Relaxed crystal structures

MnAuSe4 (P2/m), relaxed in r2SCAN:
{"group": "P2/m", "cell": {"a": 5.162, "b": 3.744, "c": 7.222, "beta": 91.65}, "sites": [["Mn", "1a", 0, 0, 0], ["Au", "1f", 0, 0.5, 0.5], ["Se", "2m", 0.21, 0, 0.3303], ["Se", "2n", 0.3199, 0.5, 0.8949]]}

MnSe (Fm-3m), relaxed in HSE06:
{"group": "Fm-3m", "cell": {"a": 5.457}, "sites": [["Mn", "4a", 0, 0, 0], ["Se", "4b", 0.5, 0.5, 0.5]]}

MnSe (F-43m), relaxed in HSE06:
{"group": "F-43m", "cell": {"a": 5.906}, "sites": [["Mn", "4a", 0, 0, 0], ["Se", "4c", 0.25, 0.25, 0.25]]}

NaMnSe2 (Pm), relaxed in r2SCAN:
{"group": "Pm", "cell": {"a": 6.673, "b": 4.087, "c": 7.36, "beta": 91.91}, "sites": [["Na", "1a", 0, 0, 0], ["Na", "1b", 0.4988, 0.5, 0.9511], ["Mn", "1a", 0.342, 0, 0.3956], ["Mn", "1b", 0.8439, 0.5, 0.3953], ["Se", "1a", 0.2768, 0, 0.7128], ["Se", "1a", 0.6751, 0, 0.2505], ["Se", "1b", 0.1811, 0.5, 0.2399], ["Se", "1b", 0.9141, 0.5, 0.7166]]}

Mn2Se3 (R-3m), relaxed in r2SCAN:
{"group": "R-3m", "cell": {"a": 3.682, "c": 27.546}, "sites": [["Mn", "6c", 0, 0, 0.3938], ["Se", "3a", 0, 0, 0], ["Se", "6c", 0, 0, 0.2252]]}

Mn3AsSe2 (R3m), relaxed in r2SCAN:
{"group": "R3m", "cell": {"a": 3.752, "c": 28.426}, "sites": [["Mn", "3a", 0, 0, 0], ["Mn", "3a", 0, 0, 0.1089], ["Mn", "3a", 0, 0, 0.2207], ["As", "3a", 0, 0, 0.388], ["Se", "3a", 0, 0, 0.8317], ["Se", "3a", 0, 0, 0.6101]]}

Mn2Se3 (Immm), relaxed in r2SCAN:
{"group": "Immm", "cell": {"a": 3.623, "b": 11.317, "c": 5.243}, "sites": [["Mn", "4g", 0, 0.338, 0], ["Se", "2c", 0.5, 0.5, 0], ["Se", "4h", 0, 0.3186, 0.5]]}

Mn2Se3 (R3m), relaxed in r2SCAN:
{"group": "R3m", "cell": {"a": 3.728, "c": 26.749}, "sites": [["Mn", "3a", 0, 0, 0.3942], ["Mn", "3a", 0, 0, 0.271], ["Se", "3a", 0, 0, -0.0008], ["Se", "3a", 0, 0, 0.7755], ["Se", "3a", 0, 0, 0.5564]]}

Mn2Se3 (P-3m1), relaxed in r2SCAN:
{"group": "P-3m1", "cell": {"a": 3.678, "c": 9.276}, "sites": [["Mn", "2d", "1/3", "2/3", 0.1796], ["Se", "1a", 0, 0, 0], ["Se", "2d", "1/3", "2/3", 0.6785]]}
